Relaxed surfaces of La3SnN (P63/mmc)

Miller indices refer to the conventional cell with roughly a = 7.2 Å, c = 17.9 Å. A slab's termination, or an adsorbate's site, needn't be the most stable one. Unless it was free, the lattice is the bulk crystal's, which may come from another functional.

A (21-30) slab (90 La, 30 N and 30 Sn atoms, net moment 12.4 μB), relaxed in r2SCAN:
150
Lattice="17.8503 0 0 0 19.0896 0 0 0 30.6101" pbc="T T F"
La 1.386 18.592 8.203
La 4.476 16.451 8.488
La 4.592 0.626 9.449
Sn 1.668 2.602 9.401
La 13.437 10.387 9.532
N 2.907 17.778 9.835
La 10.438 8.314 9.876
La 16.402 8.263 9.973
N 5.938 17.746 9.973
Sn 16.683 17.851 10.09
La 1.407 15.462 10.223
La 7.512 15.643 10.227
La 1.388 5.852 10.295
La 7.408 6.148 10.293
La 4.419 4.082 10.666
La 10.27 11.832 10.788
Sn 13.287 13.474 10.774
Sn 4.424 13.959 10.784
La 16.665 11.701 10.909
N 8.822 13.709 10.896
La 16.408 2.085 11.024
N 17.833 13.728 11.001
N 11.809 9.498 11.223
N 14.971 9.445 11.274
La 7.578 0.022 11.389
Sn 7.519 9.4 11.351
Sn 1.341 9.44 11.507
La 1.582 0.035 11.586
La 4.391 7.549 11.716
La 13.359 7.484 11.787
La 16.069 15.087 11.754
La 13.421 17.127 11.753
La 4.436 17.143 11.888
N 6.075 5.572 11.993
N 2.893 5.538 12.054
Sn 10.298 5.673 12.089
Sn 16.44 5.492 12.215
La 7.176 12.725 12.216
La 10.361 15.014 12.213
La 7.428 3.399 12.635
La 1.515 3.401 12.765
Sn 4.549 1.431 12.945
N 17.709 1.483 12.875
La 1.346 13.125 12.899
La 13.372 10.825 12.959
La 4.31 11.034 12.965
Sn 13.54 1.251 13.056
N 8.813 1.374 13.062
La 16.327 8.833 13.436
La 10.385 8.938 13.351
La 10.405 18.433 13.416
La 16.434 18.418 13.423
N 11.914 16.438 13.608
N 14.946 16.353 13.634
Sn 7.437 16.444 13.668
La 1.484 6.844 13.799
La 7.372 6.896 13.767
Sn 1.543 16.396 13.815
La 10.625 2.785 13.905
La 13.505 4.656 14.067
La 4.493 4.847 14.108
La 13.368 14.352 14.109
La 4.448 14.326 14.219
Sn 10.44 12.267 14.417
Sn 16.281 12.209 14.527
N 5.948 12.275 14.482
La 16.474 2.708 14.714
N 2.899 12.328 14.712
La 1.522 0.64 14.943
La 7.405 10.232 14.85
La 1.467 10.245 15.03
La 7.553 0.788 15.1
Sn 13.351 8.12 15.308
N 0.001 8.157 15.333
Sn 4.426 8.242 15.302
N 8.926 8.205 15.277
La 13.435 17.612 15.272
La 4.509 17.84 15.338
La 16.478 15.575 15.51
La 10.392 6.118 15.58
La 10.447 15.722 15.667
La 16.33 6.13 15.76
N 11.824 4.034 15.898
La 7.549 13.654 15.896
N 14.873 4.087 16.128
Sn 7.356 4.154 16.083
Sn 1.515 4.096 16.193
La 13.373 2.036 16.391
La 4.443 2.011 16.501
La 13.418 11.515 16.502
La 4.58 11.707 16.543
La 1.7 13.578 16.705
La 10.41 9.518 16.811
La 16.297 9.467 16.844
Sn 10.468 19.056 16.795
Sn 16.362 19.009 16.942
N 6.021 0.01 16.976
N 2.989 19.014 17.002
La 7.402 7.529 17.174
La 1.48 17.019 17.194
La 7.509 17.034 17.187
La 1.46 7.424 17.259
N 17.738 14.989 17.548
La 13.235 5.329 17.645
Sn 4.615 15.111 17.554
La 10.271 3.237 17.711
La 4.446 5.538 17.651
N 8.784 14.88 17.736
Sn 13.474 14.932 17.666
La 10.44 12.962 17.845
La 16.353 12.964 17.975
La 1.436 1.348 18.397
La 16.101 3.638 18.394
Sn 7.515 10.871 18.395
Sn 1.373 10.69 18.522
N 11.818 10.825 18.556
N 15 10.791 18.617
La 13.361 18.309 18.722
La 4.434 8.879 18.823
La 7.144 1.276 18.856
La 13.316 8.814 18.894
La 4.496 18.325 18.857
La 10.507 16.327 19.024
Sn 10.266 6.923 19.103
La 16.503 16.34 19.221
N 6.046 6.917 19.336
Sn 16.444 6.962 19.259
N 2.883 6.865 19.387
N 8.907 2.634 19.609
La 7.483 14.278 19.586
N 17.747 2.654 19.714
La 7.74 4.662 19.701
Sn 13.349 2.403 19.826
Sn 4.361 2.889 19.836
La 1.345 4.53 19.822
La 13.344 12.28 19.944
La 16.334 10.214 20.317
La 10.314 10.51 20.315
La 16.437 0.72 20.383
La 10.332 0.9 20.387
Sn 7.758 17.601 20.52
La 7.477 8.1 20.637
N 14.863 17.706 20.637
La 1.512 8.049 20.734
N 11.832 17.674 20.776
La 4.512 5.976 21.078
Sn 10.593 13.761 21.209
La 13.517 15.737 21.161
La 13.401 19.001 22.122
La 10.311 16.86 22.407

A (11-22) slab (72 La, 24 N and 24 Sn atoms, net moment 9.7 μB), relaxed in r2SCAN:
120
Lattice="12.4971 0 0 0 19.2533 0 0 0 31.2685" pbc="T T F"
La 0.934 0.342 8.078
Sn 2.159 16.62 8.839
La 3.11 3.341 9.073
La 2.831 13.327 9.116
La 4.325 0.025 9.374
La 2.143 9.887 9.488
N 5.982 17.836 9.529
N 1.969 1.317 9.938
La 5.344 15.765 9.855
Sn 10.759 19.244 9.861
La 0.949 6.116 10.119
La 11.53 15.865 10.121
N 4.108 10.736 10.234
La 5.95 12.201 10.432
La 12.457 2.777 10.691
Sn 5.994 2.716 10.782
Sn 0.142 12.391 10.826
La 7.647 18.52 10.845
La 5.247 8.645 10.92
N 2.049 4.23 11.118
La 11.361 9.033 11.143
N 4.16 13.713 11.175
La 1.169 18.585 11.433
La 4.133 5.492 11.849
Sn 10.561 5.63 11.833
Sn 8.378 15.169 11.816
La 2.16 15.164 11.95
La 9.248 2.143 12.198
La 9.482 11.878 12.244
N 12.449 16.467 12.2
La 2.992 2.092 12.353
N 6.173 7.002 12.396
La 3.205 11.649 12.437
Sn 2.083 8.289 12.759
La 8.278 8.343 12.812
Sn 4.159 17.916 12.946
La 7.365 4.944 13.035
La 10.465 17.926 12.976
N 10.502 9.598 13.203
N 8.324 0.034 13.268
La 5.313 14.443 13.377
La 1.053 4.854 13.486
La 11.484 14.49 13.473
La 6.279 1.411 13.847
Sn 6.286 11.064 13.85
Sn 12.451 1.474 13.993
La 0.012 11.019 14.007
N 8.286 2.94 14.387
La 11.489 7.636 14.538
La 5.164 7.671 14.513
N 10.424 12.427 14.5
La 7.266 17.261 14.453
La 1.008 17.19 14.69
Sn 4.147 4.16 15.044
La 10.401 4.242 15.06
La 8.34 13.829 15.122
Sn 2.089 13.779 15.179
La 9.342 10.386 15.453
La 9.318 0.831 15.557
N 6.249 15.206 15.583
La 3.069 0.684 15.711
N 0 5.562 15.686
La 3.094 10.382 15.816
La 2.091 6.939 16.146
Sn 8.338 6.989 16.089
La 4.152 16.526 16.208
Sn 10.396 16.609 16.225
La 7.257 3.578 16.579
La 5.24 13.132 16.731
La 1.017 3.507 16.815
N 4.176 8.341 16.769
La 11.413 13.098 16.755
N 2.037 17.828 16.882
Sn 6.202 0.041 17.276
La 6.26 9.749 17.261
La 0.03 0.104 17.421
Sn 0.037 9.704 17.418
La 5.236 6.278 17.795
La 7.301 15.915 17.782
La 11.561 6.325 17.891
N 2.076 1.481 18
N 4.254 11.17 18.066
La 1.117 15.825 18.233
La 4.217 2.842 18.292
Sn 10.407 2.852 18.322
La 2.029 12.425 18.456
Sn 8.331 12.479 18.509
La 9.453 9.12 18.832
N 12.421 13.766 18.873
La 9.24 18.677 18.915
La 3.234 8.89 19.024
N 6.201 4.301 19.068
La 2.999 18.625 19.071
La 8.409 5.604 19.318
Sn 4.313 15.138 19.435
La 10.382 15.276 19.419
Sn 2.13 5.599 19.453
La 7.418 2.183 19.835
N 10.408 7.055 20.094
La 5.112 11.735 20.125
N 8.298 16.538 20.15
La 11.496 12.123 20.349
La 1.398 2.248 20.424
Sn 6.391 8.377 20.443
Sn 12.242 18.052 20.487
La 6.208 17.992 20.578
La 12.198 8.568 20.836
N 10.356 10.032 21.035
La 5.282 4.903 21.148
La 7.198 14.652 21.15
N 8.217 0.198 21.331
Sn 4.511 1.525 21.407
La 11.592 5.003 21.414
N 12.231 2.932 21.74
La 8.392 10.881 21.78
La 10.574 1.49 21.894
La 9.08 7.442 22.152
La 9.359 17.427 22.196
Sn 8.407 4.149 22.429
La 7.183 1.173 23.19

A (21-34) slab (90 La, 30 N and 30 Sn atoms, net moment 8.3 μB), relaxed in r2SCAN:
150
Lattice="19.0896 0 0 8.1813 20.1959 0 0 0 26.0765" pbc="T T F"
La 19.759 5.393 8.048
La 10.467 6.122 7.976
La 8.423 18.405 7.98
La 18.223 2.182 8.116
La 22.454 11.983 8.056
La 8.62 14.796 8.371
N 10.416 13.518 8.63
La 18.158 15.431 8.636
Sn 17.726 18.853 8.596
La 14.672 1.666 8.831
La 10.094 11.33 8.764
N 20.181 3.37 8.878
Sn 16.512 5.038 8.911
N 7.012 16.977 8.933
La 6.838 4.955 9.001
N 12.186 6.722 9.037
La 17.933 8.753 8.954
Sn 8.188 8.356 9.091
N 4.149 10.157 9.138
Sn 19.126 11.938 9.136
Sn 5.362 1.842 9.19
La 14.372 18.29 9.163
La 23.985 18.433 9.18
La 2.087 1.124 9.649
La 4.602 7.898 9.593
La 14.3 7.986 9.576
La 24.44 14.861 9.657
N 22.039 19.785 9.656
La 11.555 1.274 9.9
La 15.74 11.502 9.896
Sn 15.133 14.964 9.948
La 3.407 4.381 9.963
La 13.12 4.676 10.046
La 6.167 11.197 9.956
La 20.494 17.885 10.075
N 23.128 12.885 10.21
La 11.804 14.359 10.238
Sn 10.88 17.847 10.318
N 16.417 9.022 10.648
La 21.049 14.231 10.701
La 8.095 0.764 10.792
N 5.512 5.636 10.752
N 19.039 15.829 10.76
N 13.616 2.347 10.919
Sn 9.591 4.117 10.864
Sn 20.418 7.254 10.92
Sn 17.744 0.596 10.958
La 21.773 10.663 11.042
Sn 12.42 10.775 11.022
La 10.979 7.599 11.056
La 19.178 3.857 11.192
La 7.603 17.143 11.298
N 14.882 18.699 11.362
La 17.095 17.374 11.461
Sn 8.129 13.683 11.573
La 17.068 6.764 11.825
La 17.802 13.777 11.792
La 4.791 0.061 11.897
La 14.267 0.131 12.004
La 15.75 3.381 11.953
La 7.433 6.836 12.024
La 6.09 3.469 12.134
La 8.715 10.128 12.121
La 18.326 10.178 12.134
N 16.349 11.734 12.271
Sn 23.184 16.735 12.258
La 13.609 16.742 12.483
La 23.887 13.025 12.71
La 14.307 13.238 12.807
La 15.007 9.62 12.878
N 6.864 1.228 12.976
N 17.726 4.574 13.038
La 4.033 6.227 12.959
Sn 13.643 6.34 12.983
N 12.272 14.672 13.038
Sn 19.147 19.818 13.008
Sn 2.719 2.809 13.093
La 12.329 2.921 13.117
N 9.499 7.921 13.1
Sn 5.397 9.527 13.068
La 9.537 19.725 13.199
La 10.237 16.107 13.269
La 19.747 16.319 13.366
La 10.935 12.602 13.594
Sn 20.449 12.61 13.818
N 8.194 17.611 13.806
La 10.273 5.679 13.942
La 25.307 19.167 13.942
La 15.829 19.217 13.956
La 8.929 2.313 14.052
La 19.702 5.768 14.124
La 21.185 9.017 14.072
La 11.571 9.088 14.18
La 18.385 2.384 14.252
La 6.742 15.568 14.284
Sn 16.415 15.662 14.503
La 7.449 11.971 14.616
N 9.662 10.645 14.715
La 16.94 12.201 14.778
La 16.274 5.292 14.884
La 5.383 1.55 15.021
La 21.86 18.682 15.034
Sn 17.708 8.553 15.119
Sn 12.124 18.569 15.055
Sn 15.034 1.894 15.156
Sn 6.772 5.031 15.212
N 21.836 6.802 15.157
N 10.851 3.513 15.325
La 8.267 8.385 15.285
N 5.505 13.516 15.317
N 19.035 0.127 15.429
La 22.584 15.114 15.376
Sn 13.664 11.498 15.759
La 12.74 14.986 15.838
N 20.505 16.459 15.866
La 3.243 4.473 16.031
La 23.14 11.46 16.002
La 12.956 4.767 16.114
Sn 9.411 14.381 16.128
La 18.377 18.147 16.12
La 4.808 7.875 16.176
La 8.804 17.843 16.181
La 14.276 8.025 16.427
N 21.595 9.56 16.42
La 19.194 14.483 16.42
La 2.063 1.163 16.501
La 11.761 1.25 16.483
Sn 11.001 7.307 16.886
La 19.648 10.912 16.897
La 10.172 11.055 16.914
Sn 24.508 17.407 16.941
N 20.395 19.188 16.938
Sn 8.174 0.793 16.986
N 4.176 2.427 17.039
La 17.519 0.395 17.123
La 9.524 4.194 17.076
N 17.532 12.368 17.143
Sn 18.94 4.11 17.165
N 15.271 5.778 17.198
La 20.78 7.483 17.246
La 14.45 18.015 17.313
La 6.385 13.914 17.441
N 14.128 15.827 17.447
Sn 6.818 10.491 17.48
La 15.924 14.549 17.706
La 15.693 3.755 18.029
La 17.23 6.967 17.961
La 21.179 17.362 18.021
La 5.895 3.027 18.101
La 16.12 10.94 18.097

A (10-14) slab (54 La, 18 N and 18 Sn atoms, net moment 12.2 μB), relaxed in r2SCAN:
90
Lattice="7.2152 0 0 0 30.7138 0 0 0 26.5587" pbc="T T F"
La 1.792 5.291 8.072
La 5.423 5.291 8.072
La 1.827 25.736 8.054
La 5.388 25.736 8.054
La 0 20.054 8.452
Sn 3.608 19.771 8.747
La 1.87 13.667 8.894
La 5.345 13.667 8.894
N 0 12.495 8.984
La 3.608 2.401 9.299
N 3.608 5.075 9.538
La 3.608 23.022 9.564
N 3.608 25.738 9.571
La 3.608 28.503 9.552
Sn 0 23.237 9.715
Sn 0 28.118 9.704
Sn 0 2.822 9.761
Sn 0 7.537 9.825
La 3.608 7.9 9.782
N 3.608 15.442 9.807
N 3.608 0.143 9.943
La 1.845 17.213 9.99
La 5.37 17.213 9.99
N 0 19.001 10.497
La 0 10.897 10.551
Sn 3.608 11.278 10.924
La 1.704 0.186 11.342
La 5.511 0.186 11.342
La 1.876 5.14 11.521
La 5.339 5.14 11.521
La 1.806 20.635 11.527
La 5.41 20.635 11.527
La 1.825 25.691 11.504
La 5.391 25.691 11.504
N 3.608 7.045 12.022
Sn 0 14.698 12.005
La 3.608 14.712 12.03
La 1.761 8.612 12.842
La 5.454 8.612 12.842
La 0 18.095 13.077
Sn 3.608 18.081 13.247
La 0 28.284 13.191
Sn 3.608 28.309 13.209
N 0 0.13 13.279
Sn 3.608 2.667 13.312
N 0 10.374 13.279
N 0 20.619 13.28
Sn 3.608 23.153 13.349
N 0 25.731 13.279
La 0 23.179 13.367
La 0 2.653 13.481
La 1.761 12.136 13.717
La 5.454 12.136 13.717
La 3.608 6.037 14.529
N 3.608 13.704 14.536
Sn 0 6.05 14.553
La 1.806 0.113 15.031
La 5.41 0.113 15.031
La 1.876 15.609 15.037
La 5.339 15.609 15.037
La 1.825 25.772 15.055
La 5.391 25.772 15.055
La 1.704 20.562 15.217
La 5.511 20.562 15.217
Sn 3.608 9.47 15.635
La 0 9.851 16.008
N 0 1.748 16.061
La 1.845 3.536 16.569
La 5.37 3.536 16.569
N 3.608 20.605 16.616
Sn 0 13.211 16.734
N 3.608 5.307 16.752
La 3.608 12.848 16.776
Sn 0 17.926 16.798
Sn 0 28.225 16.844
Sn 0 23.344 16.855
N 3.608 15.673 17.021
La 3.608 22.96 17.007
N 3.608 25.724 16.987
La 3.608 28.44 16.994
La 3.608 18.347 17.26
N 0 8.253 17.575
La 1.87 7.081 17.665
La 5.345 7.081 17.665
Sn 3.608 0.978 17.812
La 0 0.695 18.107
La 1.792 15.457 18.487
La 5.423 15.457 18.487
La 1.827 25.726 18.505
La 5.388 25.726 18.505
